Relaxed point defects in Ba2Y2O5 (C2/m)

Each is one defect in a periodic cell, named by the atoms that it adds and removes. Nearby atoms may have rearranged, and its site needn't be the most stable one. Unless it was free, the lattice is the bulk crystal's, which may come from another functional.

Sr in place of one Y atom (Ba32O80SrY31, charge -1), relaxed in r2SCAN:
144
Lattice="-7.8594 0 11.7846 -12.3456 8.5982 0.0025 -12.3456 -8.5982 0.0025" pbc="T T T"
Ba -14.025 -6.486 0.135
Ba -7.858 -4.3 0.115
Ba -14.036 -2.153 0.113
Ba -20.211 0 0.135
Ba -7.871 0 0.127
Ba -14.036 2.153 0.113
Ba -7.858 4.3 0.115
Ba -14.025 6.487 0.135
O -14.812 -4.306 1.61
O -20.956 -2.166 1.594
O -8.648 -2.151 1.607
O -14.812 0 1.608
O -2.641 0 1.563
O -20.956 2.166 1.594
O -8.648 2.151 1.607
O -14.812 4.306 1.61
O -11.794 -6.321 2.205
O -18.087 -4.3 2.235
O -11.911 -2.137 2.236
O -11.911 2.137 2.236
O -18.087 4.3 2.235
O -11.794 6.321 2.205
O -18.089 0 2.251
O -5.815 0 2.252
Y -12.561 -4.283 2.421
Y -18.736 -2.157 2.422
Y -6.415 -2.154 2.428
Sr -24.916 0 2.433
Y -12.575 0 2.423
Y -18.736 2.157 2.422
Y -6.415 2.154 2.429
Y -12.561 4.284 2.421
Y -16.037 -4.309 3.447
Y -22.189 -2.171 3.426
Y -16.035 0 3.444
Y -22.189 2.171 3.426
Y -16.037 4.309 3.447
Y -9.865 -2.142 3.453
Y -3.727 0 3.452
Y -9.865 2.142 3.453
O -16.723 -6.443 3.642
O -16.678 -2.153 3.621
O -10.532 0 3.64
O -16.678 2.153 3.621
O -16.723 6.443 3.642
O -10.502 -4.261 3.67
O -22.669 0 3.685
O -10.502 4.261 3.67
O -13.802 -4.304 4.263
O -19.947 -2.181 4.262
O -7.638 -2.149 4.263
O -13.802 0 4.261
O -7.639 2.149 4.263
O -19.947 2.181 4.262
O -13.802 4.304 4.263
O -26.287 0 4.401
Ba -14.586 -2.155 5.748
Ba -20.763 0 5.723
Ba -14.586 2.155 5.748
Ba -14.607 -6.46 5.769
Ba -20.767 -4.302 5.758
Ba -8.416 0 5.762
Ba -20.767 4.302 5.758
Ba -14.607 6.46 5.769
O -16.284 -4.29 5.886
O -22.441 -2.167 5.895
O -10.102 -2.137 5.899
O -16.271 0 5.878
O -4.013 0 5.926
O -10.102 2.138 5.899
O -22.441 2.167 5.895
O -16.284 4.29 5.886
Ba -17.986 -6.449 6.026
Ba -11.797 -4.307 6.012
Ba -17.968 -2.152 6.011
Ba -24.127 0 5.962
Ba -11.797 0 6.024
Ba -17.968 2.151 6.011
Ba -11.797 4.307 6.012
Ba -17.986 6.449 6.026
O -18.749 -4.285 7.509
O -12.583 -2.153 7.502
O -24.924 -2.13 7.501
O -18.735 0 7.501
O -6.421 0 7.506
O -24.924 2.13 7.501
O -12.583 2.153 7.502
O -18.749 4.285 7.508
O -22.043 -4.29 8.143
O -15.858 -2.15 8.139
O -22.026 0 8.125
O -9.71 0 8.142
O -15.858 2.15 8.139
O -22.043 4.29 8.143
O -15.869 -6.446 8.159
O -15.869 6.446 8.159
Y -16.515 -4.297 8.318
Y -10.339 -2.156 8.321
Y -22.686 -2.14 8.305
Y -28.872 0 8.327
Y -16.511 0 8.316
Y -22.686 2.14 8.305
Y -10.339 2.156 8.321
Y -16.515 4.298 8.318
Y -19.988 -4.291 9.34
Y -13.806 -2.152 9.336
Y -26.146 -2.144 9.342
Y -19.974 0 9.326
Y -7.66 0 9.337
Y -26.146 2.144 9.342
Y -13.806 2.152 9.336
Y -19.987 4.29 9.34
O -20.638 -6.43 9.491
O -14.449 -4.301 9.508
O -20.632 -2.139 9.508
O -26.8 0 9.528
O -14.464 0 9.509
O -20.632 2.139 9.508
O -14.449 4.3 9.508
O -20.638 6.43 9.491
O -17.734 -4.292 10.156
O -11.563 -2.157 10.159
O -23.905 -2.145 10.151
O -30.071 0.001 10.169
O -17.734 0 10.156
O -23.905 2.145 10.152
O -11.563 2.158 10.159
O -17.734 4.292 10.157
Ba -18.516 -6.443 11.62
Ba -24.672 -4.306 11.64
Ba -18.513 -2.149 11.638
Ba -24.682 0 11.643
Ba -12.378 0 11.632
O -7.913 0 11.609
Ba -18.513 2.149 11.638
Ba -24.672 4.306 11.64
Ba -18.515 6.444 11.62
O -20.22 -4.274 11.744
O -20.22 4.275 11.745
O -14.048 -2.159 11.764
O -26.36 -2.149 11.769
O -20.208 0 11.766
O -26.361 2.149 11.769
O -14.048 2.159 11.764

K in place of one Y atom (Ba16KO40Y15), loosely relaxed in r2SCAN:
72
Lattice="3.9297 -8.5982 -5.8923 -3.9297 -8.5982 5.8923 -12.3456 0 0.0025" pbc="T T T"
Ba -3.979 -8.551 -5.653
O -4.724 -6.326 -4.259
O -4.77 -10.748 -4.25
O 1.173 -8.538 -4.202
O -7.953 -10.816 -3.631
O -2.044 -8.549 -3.554
O -7.878 -6.183 -3.602
Y -2.566 -10.767 -3.444
Y -2.56 -6.333 -3.436
K -8.744 -8.462 -3.323
Y -0.089 -8.558 -2.504
Y 0.154 -12.916 -2.425
Y -5.951 -6.349 -2.419
Y 0.194 -4.242 -2.442
O -6.556 -12.936 -2.26
Y -5.936 -10.718 -2.342
O -0.537 -10.747 -2.263
O -8.414 -10.779 -2.199
O -0.525 -6.369 -2.232
O -6.586 -4.153 -2.173
O -6.28 -8.534 -2.133
O -9.983 -13.15 -1.575
O -3.728 -10.776 -1.574
O -3.704 -6.294 -1.564
O -9.904 -4.197 -1.598
O -11.81 -8.569 -0.34
Ba -10.647 -10.861 -0.199
Ba -4.433 -8.521 -0.18
Ba -10.713 -15.093 -0.06
Ba -4.482 -12.912 -0.114
Ba -10.684 -6.285 -0.084
Ba -4.515 -4.195 -0.099
Ba -10.692 -2.096 -0.111
O -6.194 -15.008 0.022
O -0.061 -12.849 -0.033
Ba -7.839 -8.612 0.047
O -6.213 -6.395 0.02
O -0.02 -4.23 0.026
Ba -7.856 -12.844 0.088
Ba -1.709 -10.759 0.146
O -6.133 -10.714 0.068
Ba -7.879 -4.26 0.142
O -6.207 -2.091 0.061
Ba -1.693 -15.096 0.186
Ba -1.711 -6.318 0.161
Ba -1.718 -2.022 0.188
O -2.486 -12.856 1.633
O -8.664 -10.667 1.573
O -2.299 -8.54 1.553
O -8.681 -6.503 1.589
O -2.478 -4.227 1.662
O -5.773 -12.84 2.245
O -11.894 -10.672 2.165
O -5.768 -8.568 2.167
O -11.961 -6.437 2.223
O -5.819 -4.294 2.264
Y -6.405 -10.706 2.421
Y -6.442 -6.442 2.413
Y -12.592 -12.801 2.459
Y -12.568 -8.573 2.529
Y -12.653 -4.334 2.56
Y -9.853 -10.675 3.435
Y -3.713 -8.57 3.405
Y -9.85 -6.44 3.466
O -4.371 -10.714 3.589
O -4.403 -6.438 3.584
O -10.575 -8.559 3.707
O -7.645 -10.682 4.275
O -13.796 -8.637 4.299
O -7.647 -6.456 4.277
O -4.06 -8.59 5.626
Ba -8.496 -8.565 5.761

K in place of one Y atom (Ba16KO40Y15, charge -1, atomic moments summing to 0.9 μB), loosely relaxed in r2SCAN:
72
Lattice="3.9297 -8.5982 -5.8923 -3.9297 -8.5982 5.8923 -12.3456 0 0.0025" pbc="T T T"
Ba -3.958 -8.599 -5.707
O -4.694 -10.771 -4.287
O 1.188 -8.593 -4.343
O -4.692 -6.418 -4.288
O -7.824 -10.945 -3.675
O -7.823 -6.251 -3.677
O -1.94 -8.598 -3.611
Y -2.497 -10.768 -3.455
Y -2.498 -6.429 -3.454
K -8.691 -8.598 -3.375
Y -5.927 -10.772 -2.458
Y 0.114 -8.599 -2.506
Y -5.927 -6.425 -2.459
Y 0.212 -12.894 -2.442
Y 0.213 -4.303 -2.441
O -6.545 -12.963 -2.195
O -0.475 -10.75 -2.239
O -0.474 -6.446 -2.237
O -6.546 -4.234 -2.192
O -6.279 -8.598 -2.131
O -9.859 -12.929 -1.597
O -3.683 -10.818 -1.605
O -3.683 -6.386 -1.604
O -9.859 -4.283 -1.595
O -10.277 -8.605 -1.303
Ba -4.457 -8.601 -0.183
Ba -10.676 -15.062 -0.132
Ba -4.469 -12.938 -0.133
O -0.045 -12.905 -0.063
Ba -10.661 -10.866 -0.096
Ba -10.663 -6.34 -0.095
Ba -4.471 -4.259 -0.131
O -0.041 -4.296 -0.057
Ba -10.677 -2.139 -0.133
O -6.169 -15.054 0.009
O -6.167 -10.773 0.026
O -0.013 -8.6 0.009
O -6.165 -6.425 0.029
O -6.17 -2.144 0.012
Ba -7.835 -12.899 0.132
Ba -1.719 -10.82 0.148
Ba -7.844 -8.599 0.052
Ba -1.719 -6.376 0.148
Ba -7.837 -4.296 0.134
Ba -1.653 -15.148 0.168
Ba -1.655 -2.047 0.174
O -2.456 -12.939 1.635
O -8.637 -10.709 1.606
O -2.331 -8.594 1.561
O -8.638 -6.484 1.602
O -2.457 -4.254 1.635
O -5.748 -12.899 2.25
O -5.747 -8.6 2.201
O -11.898 -10.74 2.251
O -11.9 -6.461 2.252
O -5.75 -4.299 2.25
Y -6.387 -10.743 2.414
Y -6.387 -6.455 2.413
Y -12.571 -12.88 2.454
Y -12.55 -8.6 2.496
Y -12.569 -4.317 2.45
Y -3.689 -8.601 3.399
Y -9.837 -10.734 3.463
Y -9.836 -6.464 3.459
O -4.329 -10.759 3.556
O -4.326 -6.44 3.551
O -10.538 -8.599 3.661
O -7.601 -10.749 4.269
O -13.779 -8.602 4.282
O -7.602 -6.456 4.269
O -4.012 -8.597 5.595
Ba -8.475 -8.601 5.717

K in place of one Y atom (Ba32KO80Y31, charge -2), relaxed in r2SCAN:
144
Lattice="-7.8594 0 11.7846 -12.3456 8.5982 0.0025 -12.3456 -8.5982 0.0025" pbc="T T T"
Ba -7.857 -4.307 0.114
Ba -14.041 -2.153 0.104
Ba -20.216 0 0.141
Ba -7.882 0 0.14
Ba -14.042 2.153 0.104
Ba -7.857 4.307 0.114
Ba -14.005 -6.547 0.211
Ba -14.005 6.548 0.211
O -2.76 0 1.528
O -14.813 -4.301 1.624
O -20.935 -2.171 1.584
O -8.654 -2.153 1.613
O -14.812 0 1.617
O -20.935 2.171 1.584
O -8.654 2.153 1.613
O -14.813 4.3 1.624
O -11.721 -6.223 2.172
O -18.08 -4.301 2.233
O -11.903 -2.126 2.236
O -11.903 2.127 2.236
O -18.08 4.302 2.233
O -11.721 6.224 2.172
O -18.084 0 2.258
O -5.863 0 2.256
Y -12.562 -4.265 2.427
Y -18.73 -2.16 2.425
Y -6.421 -2.153 2.435
K -24.902 0 2.446
Y -12.576 0 2.428
Y -18.73 2.161 2.425
Y -6.421 2.154 2.436
Y -12.562 4.265 2.427
Y -22.185 -2.177 3.403
Y -22.185 2.177 3.403
Y -16.039 -4.313 3.457
Y -9.863 -2.135 3.467
Y -16.035 0 3.453
Y -3.73 0 3.452
Y -9.863 2.135 3.467
Y -16.039 4.313 3.457
O -16.673 -2.154 3.63
O -16.674 2.154 3.63
O -16.738 -6.441 3.655
O -10.489 -4.233 3.712
O -22.508 0 3.71
O -10.544 0 3.662
O -10.489 4.233 3.712
O -16.738 6.441 3.655
O -13.807 -4.298 4.277
O -19.931 -2.207 4.266
O -7.646 -2.149 4.271
O -13.803 0 4.269
O -7.646 2.149 4.271
O -19.931 2.207 4.266
O -13.807 4.299 4.277
O -26.39 0 4.493
Ba -20.758 0 5.718
Ba -14.625 -6.464 5.789
Ba -20.782 -4.299 5.769
Ba -14.592 -2.157 5.76
Ba -8.429 0 5.78
Ba -14.592 2.157 5.76
Ba -20.782 4.299 5.77
Ba -14.625 6.464 5.789
O -16.301 -4.28 5.896
O -22.448 -2.169 5.902
O -10.106 -2.128 5.924
Ba -24.134 0 5.859
O -16.267 0 5.886
O -10.106 2.128 5.924
O -22.448 2.169 5.903
O -16.301 4.281 5.896
Ba -18.001 -6.453 6.036
Ba -11.802 -4.309 6.02
Ba -17.976 -2.151 6.019
Ba -11.802 0 6.047
O -4.068 0 5.974
Ba -17.976 2.152 6.019
Ba -11.802 4.309 6.019
Ba -18.001 6.454 6.036
O -18.755 -4.279 7.523
O -12.594 -2.156 7.515
O -24.931 -2.113 7.497
O -18.72 0 7.516
O -6.44 0 7.505
O -24.931 2.113 7.497
O -12.594 2.156 7.515
O -18.755 4.279 7.523
O -15.866 -2.152 8.15
O -22.021 0 8.119
O -15.866 2.153 8.15
O -15.882 -6.443 8.181
O -22.062 -4.279 8.152
O -9.742 0 8.158
O -22.062 4.28 8.152
O -15.882 6.444 8.181
Y -16.528 -4.3 8.326
Y -10.345 -2.164 8.347
Y -22.699 -2.124 8.29
Y -28.886 0 8.335
Y -16.513 0 8.323
Y -22.699 2.124 8.29
Y -10.345 2.165 8.346
Y -16.528 4.3 8.327
Y -13.816 -2.158 9.344
Y -26.146 -2.141 9.346
Y -19.977 0 9.325
Y -7.69 0 9.326
Y -26.146 2.141 9.346
Y -13.816 2.158 9.344
Y -20.009 -4.287 9.353
Y -20.009 4.287 9.353
O -20.652 -6.42 9.483
O -14.449 -4.304 9.506
O -20.639 -2.131 9.502
O -26.804 0 9.535
O -14.476 0 9.507
O -20.639 2.131 9.502
O -14.449 4.304 9.506
O -20.652 6.42 9.483
O -23.91 -2.137 10.148
O -23.91 2.138 10.148
O -17.737 -4.286 10.167
O -11.568 -2.161 10.178
O -30.072 0 10.178
O -17.736 0 10.165
O -11.568 2.162 10.178
O -17.738 4.286 10.167
O -7.949 0 11.517
Ba -18.531 -6.45 11.614
Ba -24.654 -4.316 11.64
Ba -18.515 -2.151 11.641
Ba -24.684 0 11.649
Ba -12.417 0 11.612
Ba -18.515 2.151 11.642
Ba -24.654 4.316 11.64
Ba -18.531 6.45 11.614
O -20.237 -4.246 11.728
O -20.237 4.246 11.728
O -14.068 -2.17 11.763
O -26.349 -2.148 11.771
O -20.215 0 11.767
O -26.349 2.148 11.771
O -14.067 2.17 11.763

N in place of one O atom (Ba16NO39Y16, charge +1), loosely relaxed in r2SCAN:
72
Lattice="3.9297 -8.5982 -5.8923 -3.9297 -8.5982 5.8923 -12.3456 0 0.0025" pbc="T T T"
O 3.87 -8.597 -5.888
Ba -3.936 -8.597 -5.726
O -4.693 -10.784 -4.288
O -4.693 -6.404 -4.288
O -7.866 -10.785 -3.699
O 1.737 -8.599 -3.654
O -7.867 -6.412 -3.697
Y -8.345 -8.598 -3.578
O -1.894 -8.599 -3.629
Y -2.504 -10.783 -3.455
Y -2.504 -6.413 -3.455
Y 0.199 -12.893 -2.449
Y -5.892 -10.791 -2.44
Y -5.891 -6.405 -2.441
Y 0.199 -4.302 -2.449
O -6.479 -8.597 -2.285
Y -0.035 -8.598 -2.252
O -6.582 -12.924 -2.241
O -0.529 -10.781 -2.201
O -0.528 -6.414 -2.202
O -6.58 -4.27 -2.241
N -10.104 -8.603 -2.141
O -9.864 -12.872 -1.621
O -3.705 -10.791 -1.608
O -3.705 -6.413 -1.608
O -9.864 -4.332 -1.622
Ba -10.595 -15.005 -0.198
Ba -10.695 -10.777 -0.166
Ba -4.483 -8.598 -0.162
Ba -10.695 -6.42 -0.164
Ba -10.594 -2.193 -0.2
Ba -4.494 -12.936 -0.14
Ba -4.493 -4.262 -0.141
O -6.139 -15.076 0.006
O -0.013 -12.906 -0.005
O -6.2 -10.718 -0.018
Ba -7.904 -8.597 0.038
O -0.017 -8.598 0.014
O -6.2 -6.478 -0.017
O -0.012 -4.291 -0.006
O -6.139 -2.12 0.006
Ba -7.846 -12.86 0.139
Ba -7.846 -4.333 0.139
Ba -1.645 -15.027 0.161
Ba -1.751 -10.792 0.206
Ba -1.752 -6.399 0.206
Ba -1.645 -2.168 0.161
O -2.482 -12.94 1.627
O -8.66 -10.687 1.601
O -2.468 -8.593 1.629
O -8.66 -6.5 1.601
O -2.483 -4.248 1.628
O -5.761 -12.87 2.236
O -5.747 -8.599 2.216
O -5.761 -4.326 2.236
O -11.932 -10.748 2.264
O -11.931 -6.45 2.264
Y -6.42 -10.717 2.428
Y -6.419 -6.479 2.427
Y -12.545 -12.906 2.454
Y -12.588 -8.598 2.453
Y -12.545 -4.291 2.454
Y -3.706 -8.598 3.446
Y -9.865 -10.721 3.455
Y -9.864 -6.475 3.456
O -4.356 -10.747 3.641
O -4.356 -6.447 3.642
O -10.526 -8.597 3.682
O -7.61 -10.695 4.293
O -13.826 -8.601 4.282
O -7.609 -6.509 4.293
Ba -8.39 -8.6 5.822

N in place of one O atom (Ba16NO39Y16, charge +3, atomic moments summing to 1.5 μB), loosely relaxed in r2SCAN:
72
Lattice="3.9297 -8.5982 -5.8923 -3.9297 -8.5982 5.8923 -12.3456 0 0.0025" pbc="T T T"
Ba -3.965 -8.597 -5.749
O -4.701 -10.741 -4.29
O 1.619 -8.595 -4.33
O -4.7 -6.446 -4.29
O -8.01 -10.716 -3.709
O -1.816 -8.599 -3.708
O -8.01 -6.48 -3.71
Y -2.472 -10.745 -3.493
Y -2.471 -6.45 -3.493
Y -8.633 -8.598 -3.286
Y 0.199 -12.882 -2.486
Y 0.263 -8.598 -2.515
Y 0.199 -4.314 -2.487
Y -5.914 -10.742 -2.446
Y -5.914 -6.453 -2.446
O -6.612 -12.873 -2.303
O -0.394 -10.728 -2.302
O -0.393 -6.467 -2.302
O -6.613 -4.322 -2.303
O -6.576 -8.597 -2.218
O -9.868 -12.803 -1.647
O -3.687 -10.728 -1.645
O -9.889 -8.602 -1.579
O -3.686 -6.476 -1.646
O -9.869 -4.4 -1.647
Ba -4.476 -12.878 -0.178
Ba -10.615 -10.747 -0.152
Ba -4.448 -8.599 -0.227
Ba -10.615 -6.452 -0.153
Ba -4.476 -4.322 -0.179
Ba -10.592 -14.651 -0.057
Ba -10.591 -2.552 -0.056
O -6.197 -15.052 -0.036
O -0.027 -12.841 -0.009
O -6.15 -10.743 -0.025
O -12.295 -8.598 0.014
O -6.149 -6.453 -0.025
O -0.029 -4.356 -0.009
O -6.196 -2.144 -0.034
Ba -7.779 -12.848 0.118
Ba -1.676 -10.761 0.098
Ba -1.678 -6.434 0.098
Ba -7.778 -4.347 0.117
Ba -1.739 -14.949 0.185
Ba -7.835 -8.597 0.197
Ba -1.739 -2.245 0.185
O -2.49 -12.851 1.598
O -8.634 -10.754 1.636
O -8.633 -6.433 1.635
O -2.49 -4.34 1.598
O -2.294 -8.594 1.838
O -5.736 -12.89 2.249
Y -12.407 -8.598 2.2
O -5.788 -8.599 2.181
O -5.737 -4.307 2.249
O -11.94 -10.754 2.27
O -11.939 -6.441 2.268
Y -12.58 -12.893 2.443
Y -6.452 -10.781 2.444
Y -6.451 -6.415 2.443
Y -12.58 -4.302 2.442
Y -3.893 -8.598 3.219
Y -9.879 -10.762 3.466
Y -9.879 -6.434 3.465
O -10.573 -8.597 3.619
O -4.374 -10.707 3.705
O -4.374 -6.488 3.704
O -7.626 -10.756 4.287
O -7.626 -6.449 4.286
O -14.739 -8.602 5.201
Ba -8.402 -8.599 5.712
N -15.888 -8.601 5.793

N in place of one O atom (Ba16NO39Y16, charge +2, atomic moments summing to 0.7 μB), loosely relaxed in r2SCAN:
72
Lattice="3.9297 -8.5982 -5.8923 -3.9297 -8.5982 5.8923 -12.3456 0 0.0025" pbc="T T T"
O 3.874 -8.598 -5.887
Ba -3.945 -8.597 -5.718
O -4.7 -10.793 -4.288
O -4.699 -6.394 -4.288
O -7.882 -10.775 -3.69
O -7.882 -6.422 -3.69
Y -8.245 -8.598 -3.649
O -1.915 -8.599 -3.609
O 1.773 -8.596 -3.555
Y -2.518 -10.798 -3.467
Y -2.518 -6.398 -3.467
Y 0.204 -12.884 -2.457
Y 0.204 -4.311 -2.457
Y -5.879 -10.805 -2.431
Y -5.879 -6.392 -2.432
O -6.461 -8.598 -2.31
O -6.59 -12.925 -2.242
O -0.519 -10.771 -2.205
N -10.116 -8.598 -2.227
Y -0.141 -8.598 -2.23
O -0.518 -6.424 -2.206
O -6.589 -4.27 -2.242
O -9.868 -12.835 -1.615
O -3.704 -10.798 -1.612
O -3.704 -6.406 -1.612
O -9.868 -4.37 -1.616
Ba -10.575 -14.984 -0.217
Ba -4.471 -8.598 -0.168
Ba -10.575 -2.216 -0.218
Ba -4.498 -12.947 -0.142
Ba -10.722 -10.787 -0.112
Ba -10.722 -6.41 -0.11
Ba -4.498 -4.251 -0.142
O -6.141 -15.079 0.007
O -0.005 -12.899 -0.001
O -6.197 -10.714 -0.014
O -0.025 -8.598 -0.004
O -6.197 -6.483 -0.014
O -0.005 -4.298 -0.001
O -6.14 -2.116 0.008
Ba -1.632 -15.006 0.12
Ba -7.841 -12.846 0.142
Ba -7.873 -8.597 0.069
Ba -7.841 -4.346 0.143
Ba -1.632 -2.189 0.12
Ba -1.776 -10.809 0.222
Ba -1.776 -6.384 0.222
O -2.477 -12.96 1.626
O -8.669 -10.681 1.597
O -2.457 -8.594 1.629
O -8.668 -6.506 1.597
O -2.478 -4.228 1.627
O -5.751 -12.872 2.238
O -5.75 -8.599 2.209
O -5.752 -4.325 2.239
O -11.94 -10.75 2.266
O -11.94 -6.447 2.267
Y -6.413 -10.721 2.427
Y -6.413 -6.475 2.427
Y -12.551 -12.911 2.462
Y -12.593 -8.598 2.463
Y -12.552 -4.284 2.462
Y -3.703 -8.598 3.435
Y -9.864 -10.722 3.46
Y -9.863 -6.474 3.459
O -4.345 -10.752 3.636
O -4.344 -6.443 3.636
O -10.525 -8.597 3.693
O -7.607 -10.693 4.29
O -13.832 -8.602 4.284
O -7.606 -6.511 4.29
Ba -8.399 -8.599 5.801

N in place of one O atom (Ba16NO39Y16, atomic moments summing to 0.6 μB), loosely relaxed in r2SCAN:
72
Lattice="3.9297 -8.5982 -5.8923 -3.9297 -8.5982 5.8923 -12.3456 0 0.0025" pbc="T T T"
Ba -3.929 -8.599 -5.757
O -4.72 -10.743 -4.276
O 1.436 -8.595 -4.279
O -4.719 -6.447 -4.277
O -7.993 -10.758 -3.658
O -7.993 -6.443 -3.658
O -1.833 -8.6 -3.621
Y -2.471 -10.754 -3.455
Y -8.683 -8.6 -3.468
Y -2.47 -6.445 -3.456
Y 0.234 -12.897 -2.431
Y -5.914 -10.827 -2.429
Y 0.227 -8.599 -2.431
Y -5.913 -6.372 -2.43
Y 0.233 -4.301 -2.431
O -0.424 -10.748 -2.262
O -0.424 -6.448 -2.262
O -6.613 -12.933 -2.246
N -6.559 -8.599 -2.223
O -6.612 -4.265 -2.246
O -9.872 -12.897 -1.615
O -3.69 -10.796 -1.619
O -9.883 -8.603 -1.621
O -3.69 -6.411 -1.619
O -9.872 -4.311 -1.615
Ba -10.657 -15.047 -0.142
Ba -4.477 -12.92 -0.118
Ba -10.659 -10.744 -0.134
Ba -4.457 -8.6 -0.144
Ba -10.659 -6.457 -0.132
Ba -4.477 -4.282 -0.118
Ba -10.656 -2.155 -0.143
O -6.168 -15.051 0.008
O -0.009 -12.893 -0.013
O -6.163 -10.761 0.007
O -0.006 -8.599 -0.006
O -6.164 -6.437 0.007
O -0.009 -4.306 -0.012
O -6.168 -2.148 0.009
Ba -1.688 -15.05 0.128
Ba -7.863 -12.898 0.138
Ba -1.689 -10.748 0.136
Ba -7.855 -8.598 0.134
Ba -1.69 -6.448 0.136
Ba -7.864 -4.297 0.138
Ba -1.688 -2.147 0.128
O -2.471 -12.898 1.622
O -8.651 -10.732 1.612
O -2.457 -8.596 1.626
O -8.65 -6.458 1.611
O -2.471 -4.293 1.622
O -5.744 -8.6 2.248
O -5.75 -12.896 2.261
O -11.928 -10.748 2.253
O -11.929 -6.452 2.254
O -5.75 -4.304 2.261
Y -12.588 -12.896 2.434
Y -6.406 -10.744 2.427
Y -12.583 -8.6 2.434
Y -6.404 -6.455 2.427
Y -12.588 -4.303 2.434
Y -3.695 -8.599 3.448
Y -9.867 -10.732 3.456
Y -9.867 -6.467 3.455
O -4.353 -10.748 3.629
O -10.531 -8.599 3.641
O -4.352 -6.449 3.629
O -7.632 -10.748 4.268
O -13.802 -8.604 4.278
O -7.631 -6.459 4.267
Ba -8.417 -8.6 5.759
O -3.937 -8.6 5.879

P in place of one O atom (Ba16O39PY16, charge +1), loosely relaxed in r2SCAN:
72
Lattice="3.9297 -8.5982 -5.8923 -3.9297 -8.5982 5.8923 -12.3456 0 0.0025" pbc="T T T"
Ba -3.944 -8.608 -5.717
O -4.683 -10.84 -4.319
O -4.683 -6.373 -4.317
O -7.767 -10.812 -3.814
Y -8.052 -8.61 -3.788
O 1.674 -8.614 -3.778
O -7.768 -6.41 -3.809
O -1.97 -8.612 -3.623
Y -2.534 -10.821 -3.473
Y -2.535 -6.4 -3.472
Y -5.86 -10.833 -2.467
Y -5.861 -6.386 -2.462
Y 0.171 -12.875 -2.448
O -6.337 -8.611 -2.387
Y 0.167 -4.342 -2.447
O -6.595 -12.938 -2.23
O -0.598 -10.79 -2.186
Y -0.209 -8.611 -2.22
O -0.595 -6.43 -2.191
O -6.591 -4.278 -2.235
P -9.973 -8.613 -2.148
O -9.877 -12.821 -1.616
O -3.714 -10.834 -1.618
O -3.712 -6.395 -1.615
O -9.872 -4.407 -1.616
Ba -10.54 -14.97 -0.298
Ba -10.541 -2.25 -0.304
Ba -4.475 -8.611 -0.18
Ba -4.485 -12.965 -0.129
Ba -4.483 -4.255 -0.133
O -6.137 -15.091 0.003
O -0.056 -12.924 -0.016
Ba -10.761 -10.855 -0.025
O -6.178 -10.727 -0.008
O -0.142 -8.61 0.027
O -6.18 -6.494 -0.018
Ba -10.759 -6.368 -0.029
O -0.052 -4.295 -0.024
O -6.139 -2.126 -0.004
Ba -7.845 -12.82 0.132
Ba -7.855 -8.607 0.083
Ba -7.837 -4.396 0.127
Ba -1.628 -15.059 0.161
Ba -1.806 -10.823 0.24
Ba -1.8 -6.391 0.237
Ba -1.625 -2.159 0.159
O -2.493 -12.993 1.644
O -8.664 -10.707 1.633
O -2.494 -8.601 1.637
O -8.663 -6.5 1.634
O -2.491 -4.219 1.642
O -5.772 -12.877 2.227
O -5.752 -8.608 2.221
O -5.77 -4.343 2.222
O -12.006 -10.779 2.338
O -12.001 -6.438 2.335
Y -6.419 -10.724 2.444
Y -6.42 -6.491 2.447
Y -12.559 -12.958 2.465
Y -12.626 -8.607 2.462
Y -12.56 -4.261 2.466
Y -3.728 -8.607 3.44
Y -9.874 -10.724 3.485
Y -9.874 -6.493 3.486
O -4.355 -10.772 3.619
O -4.357 -6.44 3.624
O -10.55 -8.608 3.679
O -7.606 -10.694 4.315
O -13.824 -8.61 4.286
O -7.605 -6.531 4.315
Ba -8.373 -8.61 5.848
O -3.951 -8.607 5.792

P in place of one O atom (Ba16O39PY16, charge +3), loosely relaxed in r2SCAN:
72
Lattice="3.9297 -8.5982 -5.8923 -3.9297 -8.5982 5.8923 -12.3456 0 0.0025" pbc="T T T"
O 1.466 -8.594 -4.256
O -4.841 -9.953 -4.005
O -4.845 -7.238 -4.009
P -5.79 -8.597 -3.799
O -1.732 -8.6 -3.564
O -7.913 -10.701 -3.485
Y -8.758 -8.598 -3.531
O -7.914 -6.497 -3.481
Y -2.385 -10.705 -3.387
Y -2.385 -6.494 -3.386
Y 0.25 -12.93 -2.407
Y 0.259 -8.599 -2.38
Y 0.25 -4.268 -2.408
O -6.591 -12.962 -2.202
Y -5.971 -10.937 -2.218
O -0.421 -10.768 -2.238
O -0.42 -6.429 -2.239
Y -5.97 -6.261 -2.217
O -6.592 -4.234 -2.201
O -9.849 -12.954 -1.586
O -3.747 -10.92 -1.642
O -9.822 -8.603 -1.614
O -3.747 -6.287 -1.64
O -9.851 -4.252 -1.586
Ba -10.677 -15.139 -0.162
Ba -10.668 -10.791 -0.162
Ba -4.468 -8.6 -0.159
Ba -10.668 -6.409 -0.162
Ba -10.676 -2.058 -0.161
Ba -4.465 -13.002 -0.052
O -6.28 -10.707 -0.08
O -6.28 -6.489 -0.078
Ba -4.464 -4.196 -0.051
O -12.339 -12.953 0.028
O 0.004 -8.598 -0.016
O -12.337 -4.245 0.028
O -6.272 -15.067 0.12
Ba -1.693 -15.039 0.102
Ba -1.713 -10.792 0.148
Ba -1.713 -6.401 0.147
Ba -1.692 -2.157 0.104
O -6.27 -2.131 0.122
Ba -7.884 -12.943 0.155
Ba -7.884 -4.251 0.154
Ba -7.997 -8.597 0.279
O -2.517 -8.593 1.52
O -2.459 -12.913 1.649
O -8.625 -10.832 1.604
O -8.626 -6.359 1.605
O -2.46 -4.274 1.65
O -11.924 -10.762 2.231
O -5.778 -8.599 2.18
O -11.924 -6.436 2.233
O -5.772 -12.9 2.258
Y -12.597 -8.598 2.315
O -5.768 -4.299 2.256
Y -12.6 -12.899 2.44
Y -12.599 -4.297 2.44
Y -6.41 -10.76 2.466
Y -6.409 -6.437 2.466
Y -9.843 -10.735 3.386
O -10.413 -8.599 3.442
Y -3.722 -8.6 3.39
Y -9.842 -6.464 3.387
O -4.368 -10.743 3.618
O -4.367 -6.455 3.618
O -13.843 -8.602 4.17
O -7.665 -10.726 4.284
O -7.665 -6.477 4.284
Ba -11.664 -8.6 5.676
Ba -8.369 -8.599 5.798
O -4.056 -8.598 5.8
